Relaxed structures from a DFT study of perovskite LaScO3; (001) film at +2% biaxial strain

They can include metastable forms, forms that only their symmetry keeps from distorting, and reference structures, such as a clean host or a free molecule. Many lattices were held, and may come from another functional. Learned potentials proposed many of the starting structures, and made any amorphous part.

A crystal, started in the perovskite structure (LaScO3), loosely relaxed in PBEsol while clamped as a (001) film:
{"group": "Pnma", "cell": {"a": 5.809, "b": 7.917, "c": 5.809}, "sites": [["La", "4c", 0.044, 0.75, 0.5087], ["O", "4c", 0.0366, 0.25, 0.8959], ["O", "8d", 0.2037, 0.0535, 0.2938], ["Sc", "4a", 0, 0, 0]]}

A crystal, started in the perovskite structure (LaScO3), relaxed in PBEsol while clamped as a (001) film:
{"group": "P2_1/m", "cell": {"a": 5.641, "b": 8.215, "c": 5.783, "beta": 91.95}, "sites": [["La", "2e", 0.0113, 0.25, 0.9531], ["La", "2e", 0.4835, 0.25, 0.4556], ["O", "2e", 0.1011, 0.75, 0.467], ["O", "2e", 0.3994, 0.75, 0.9634], ["O", "4f", 0.205, 0.0535, 0.2049], ["O", "4f", 0.2957, 0.0572, 0.7044], ["Sc", "2b", 0.5, 0, 0], ["Sc", "2c", 0, 0, 0.5]]}

A crystal, started in the perovskite structure (LaScO3), relaxed in r2SCAN+rVV10 while clamped as a (001) film:
{"group": "P2_1/m", "cell": {"a": 5.67, "b": 8.245, "c": 5.796, "beta": 91.94}, "sites": [["La", "2e", 0.01, 0.25, 0.9555], ["La", "2e", 0.4853, 0.25, 0.458], ["O", "2e", 0.098, 0.75, 0.4695], ["O", "2e", 0.4024, 0.75, 0.9659], ["O", "4f", 0.2046, 0.0515, 0.2047], ["O", "4f", 0.2961, 0.055, 0.7041], ["Sc", "2b", 0.5, 0, 0], ["Sc", "2c", 0, 0, 0.5]]}

A crystal, started in the perovskite structure (LaScO3), relaxed in LDA while clamped as a (001) film:
{"group": "P2_1/m", "cell": {"a": 5.598, "b": 8.145, "c": 5.731, "beta": 91.94}, "sites": [["La", "2e", 0.011, 0.25, 0.9531], ["La", "2e", 0.4841, 0.25, 0.4557], ["O", "2e", 0.0989, 0.75, 0.469], ["O", "2e", 0.4014, 0.75, 0.9645], ["O", "4f", 0.2051, 0.0521, 0.205], ["O", "4f", 0.2956, 0.0566, 0.7046], ["Sc", "2b", 0.5, 0, 0], ["Sc", "2c", 0, 0, 0.5]]}
